Relaxed surfaces of V2Sn (I4/mmm)

Miller indices refer to the conventional cell with roughly a = 3.3 Å, c = 8.9 Å. A slab's termination, or an adsorbate's site, needn't be the most stable one. Unless it was free, the lattice is the bulk crystal's, which may come from another functional.

A (110) slab (7 Sn and 14 V atoms), relaxed in r2SCAN:
21
Lattice="4.7278 0 0 -2.3639 4.4142 0 0 0 28.7433" pbc="T T F"
Sn 0 0 7.024
V 2.364 1.552 7.395
V 0 2.862 7.395
V 0 1.581 9.624
V 2.364 2.833 9.624
Sn 2.364 0 9.677
Sn 0 0 12.004
V 2.364 1.59 12.017
V 0 2.824 12.016
V 0 1.582 14.372
V 2.364 2.832 14.372
Sn 0 4.414 14.372
Sn 0 0 16.739
V 2.364 1.59 16.726
V 0 2.824 16.727
Sn 2.364 0 19.066
V 0 1.581 19.12
V 2.364 2.833 19.119
V 2.364 1.552 21.348
V 0 2.862 21.348
Sn 0 0 21.72

A (211) slab (8 Sn and 16 V atoms), relaxed in r2SCAN:
24
Lattice="5.0073 0 0 1.6594 6.6836 0 0 0 25.8237" pbc="T T F"
V 5.428 2.648 7.456
Sn 2.863 4.04 7.554
V 5.345 5.087 8.351
V 3.007 6.574 8.828
Sn 3.828 1.112 9.111
V 1.373 2.387 9.716
V 4.168 3.749 10.217
Sn 1.677 5.01 10.738
V 4.16 6.276 11.158
V 0.274 0.985 11.701
Sn 2.78 2.226 12.171
V 5.258 3.472 12.643
V 3.068 4.881 13.179
Sn 5.546 6.126 13.651
V 1.386 0.683 14.12
V 4.167 2.076 14.663
Sn 1.642 3.342 15.083
V 4.158 4.603 15.605
V 1.946 5.966 16.106
Sn 2.838 0.556 16.711
V 5.319 1.778 16.993
V 2.981 3.264 17.471
Sn 5.462 4.312 18.268
V 2.898 5.704 18.366
